Relaxed surfaces of ScAlB2O6 (R-3)

Miller indices refer to the conventional cell with roughly a = 4.6 Å, c = 14.5 Å. A slab's termination, or an adsorbate's site, needn't be the most stable one. Unless it was free, the lattice is the bulk crystal's, which may come from another functional.

A (10-14) slab (4 Al, 8 B, 24 O and 4 Sc atoms), relaxed in r2SCAN:
40
Lattice="4.6026 0 0 0 7.2049 0 0 0 24.7635" pbc="T T F"
O 3.968 6.454 7.528
O 0.918 2.881 7.657
B 0.005 0.237 8.182
O 1.4 0.325 8.226
O 3.304 3.621 8.251
B 0.095 3.673 8.362
Sc 2.409 5.573 8.392
Al 2.26 2.026 8.5
O 3.856 1.129 8.98
O 0.64 4.62 9.25
O 1.712 2.236 10.245
O 3.082 5.838 10.327
Sc 4.557 1.286 10.994
B 2.319 3.2 11.025
O 3.693 3.248 11.048
Al 0.033 4.91 11.013
O 0.934 6.604 11.017
B 2.301 6.65 11.129
O 1.563 4.048 11.788
O 2.907 0.359 11.953
O 3.996 5.23 12.81
O 0.738 1.541 12.976
B 0 6.144 13.635
O 3.211 2.342 13.715
B 4.585 2.389 13.738
O 1.367 6.19 13.746
Al 2.269 0.679 13.751
Sc 2.347 4.303 13.769
O 3.821 6.956 14.437
O 0.59 3.353 14.518
O 1.661 0.969 15.514
O 3.048 4.46 15.783
Al 0.041 3.564 16.264
Sc 4.494 0.017 16.371
B 2.206 1.917 16.402
O 3.6 1.968 16.512
O 0.901 5.265 16.538
B 2.296 5.352 16.582
O 1.384 2.708 17.106
O 2.935 6.34 17.235
